Relaxed crystal structures

In6MoO12 (R-3), relaxed in HSE06:
{"group": "R-3", "cell": {"a": 9.492, "c": 8.934}, "sites": [["In", "18f", 0.0328, 0.2489, 0.6444], ["Mo", "3a", 0, 0, 0], ["O", "18f", 0.0189, 0.2188, 0.3947], ["O", "18f", 0.0146, 0.1745, 0.8818]]}

NaMoO2 (P-1), relaxed in HSE06:
{"group": "P-1", "cell": {"a": 5.74, "b": 5.803, "c": 6.009, "alpha": 90.73, "beta": 104.01, "gamma": 119.16}, "sites": [["Na", "1b", 0, 0, 0.5], ["Na", "1f", 0.5, 0, 0.5], ["Na", "1g", 0, 0.5, 0.5], ["Na", "1h", 0.5, 0.5, 0.5], ["Mo", "2i", 0.0073, 0.221, 0.0008], ["Mo", "2i", 0.4602, 0.2069, 0.0057], ["O", "2i", 0.2405, 0.1148, 0.2513], ["O", "2i", 0.7576, 0.1367, 0.2328], ["O", "2i", 0.2382, 0.6229, 0.1839], ["O", "2i", 0.7276, 0.6112, 0.2088]]}

KMo2O4 (P-1), relaxed in HSE06:
{"group": "P-1", "cell": {"a": 5.721, "b": 5.041, "c": 6.914, "alpha": 78.72, "beta": 100.34, "gamma": 92.51}, "sites": [["K", "2i", 0.7582, 0.6905, 0.5055], ["Mo", "2i", 0.8888, 0.212, -0.0003], ["Mo", "2i", 0.3358, 0.2332, 0.0084], ["O", "2i", 0.1468, 0.0154, 0.2172], ["O", "2i", 0.6446, 0.0343, 0.1676], ["O", "2i", 0.912, 0.5296, 0.1739], ["O", "2i", 0.4075, 0.544, 0.155]]}

KMo2O4 (P-1), relaxed in HSE06:
{"group": "P-1", "cell": {"a": 5.748, "b": 4.925, "c": 6.874, "alpha": 81.43, "beta": 101.86, "gamma": 90.23}, "sites": [["K", "2i", 0.7514, 0.6567, 0.506], ["Mo", "2i", 0.8814, 0.206, 0.008], ["Mo", "2i", 0.3709, 0.2038, 0.0107], ["O", "2i", 0.1744, 0.0381, 0.2123], ["O", "2i", 0.6742, 0.0531, 0.2039], ["O", "2i", 0.9127, 0.5525, 0.1598], ["O", "2i", 0.412, 0.5587, 0.1519]]}

KMo2O4 (P1), relaxed in HSE06:
{"group": "P1", "cell": {"a": 5.75, "b": 4.925, "c": 6.874, "alpha": 81.57, "beta": 101.95, "gamma": 89.97}, "sites": [["K", "1a", 0.7514, 0.6567, 0.506], ["K", "1a", 0.2498, 0.3438, 0.4938], ["Mo", "1a", 0.8902, 0.2017, 0.0094], ["Mo", "1a", 0.3717, 0.2016, 0.0105], ["Mo", "1a", 0.1271, 0.7896, 0.9934], ["Mo", "1a", 0.625, 0.7936, 0.9893], ["O", "1a", 0.1814, 0.0294, 0.2156], ["O", "1a", 0.8281, 0.9506, 0.7929], ["O", "1a", 0.6792, 0.0513, 0.2026], ["O", "1a", 0.326, 0.9448, 0.7935], ["O", "1a", 0.9163, 0.5527, 0.1549], ["O", "1a", 0.0885, 0.4449, 0.837], ["O", "1a", 0.4175, 0.5522, 0.1563], ["O", "1a", 0.591, 0.4352, 0.8509]]}

BaMo4O8 (P-1), relaxed in r2SCAN:
{"group": "P-1", "cell": {"a": 5.761, "b": 5.72, "c": 6.769, "alpha": 81.53, "beta": 103.56, "gamma": 120.44}, "sites": [["Ba", "1h", 0.5, 0.5, 0.5], ["Mo", "2i", 0.9862, 0.21, 0.0045], ["Mo", "2i", 0.4738, 0.2023, 0.0153], ["O", "2i", 0.2198, 0.0806, 0.2187], ["O", "2i", 0.7252, 0.0805, 0.2084], ["O", "2i", 0.2115, 0.5811, 0.1524], ["O", "2i", 0.7025, 0.5776, 0.1632]]}

KMo2O4 (P-1), relaxed in HSE06:
{"group": "P-1", "cell": {"a": 5.77, "b": 5.714, "c": 6.814, "alpha": 88.98, "beta": 77.45, "gamma": 120.53}, "sites": [["K", "2i", 0.8105, 0.6297, 0.5069], ["Mo", "2i", 0.9595, 0.1998, 0.0135], ["Mo", "2i", 0.4851, 0.2087, 0.007], ["O", "2i", 0.0985, 0.0522, 0.2056], ["O", "2i", 0.5831, 0.0379, 0.2156], ["O", "2i", 0.1005, 0.5519, 0.1633], ["O", "2i", 0.623, 0.5614, 0.1491]]}

RbMo2O4 (P1), relaxed in r2SCAN:
{"group": "P1", "cell": {"a": 5.815, "b": 5.752, "c": 7.111, "alpha": 89.07, "beta": 77.62, "gamma": 120.49}, "sites": [["Rb", "1a", 0.82, 0.648, 0.505], ["Rb", "1a", 0.1929, 0.3811, 0.4908], ["Mo", "1a", 0.9677, 0.2155, 0.0112], ["Mo", "1a", 0.4971, 0.2195, 0.0076], ["Mo", "1a", 0.045, 0.8142, 0.9847], ["Mo", "1a", 0.5257, 0.8003, 0.994], ["O", "1a", 0.11, 0.0675, 0.1956], ["O", "1a", 0.9074, 0.9598, 0.7993], ["O", "1a", 0.5912, 0.0453, 0.211], ["O", "1a", 0.4203, 0.9646, 0.7935], ["O", "1a", 0.1115, 0.5673, 0.1518], ["O", "1a", 0.9043, 0.4608, 0.8398], ["O", "1a", 0.6329, 0.5712, 0.1449], ["O", "1a", 0.3856, 0.4474, 0.8579]]}

LiMoO2 (P-1), relaxed in HSE06:
{"group": "P-1", "cell": {"a": 5.615, "b": 4.965, "c": 5.477, "alpha": 99.4, "beta": 105.21, "gamma": 89.69}, "sites": [["Li", "1b", 0, 0, 0.5], ["Li", "1f", 0.5, 0, 0.5], ["Li", "2i", 0.2469, 0.4978, 0.511], ["Mo", "2i", 0.8948, 0.2199, 0.0032], ["Mo", "2i", 0.3598, 0.2124, 0.0046], ["O", "2i", 0.1938, 0.122, 0.2828], ["O", "2i", 0.6955, 0.1409, 0.2625], ["O", "2i", 0.9388, 0.616, 0.2368], ["O", "2i", 0.4255, 0.6226, 0.209]]}
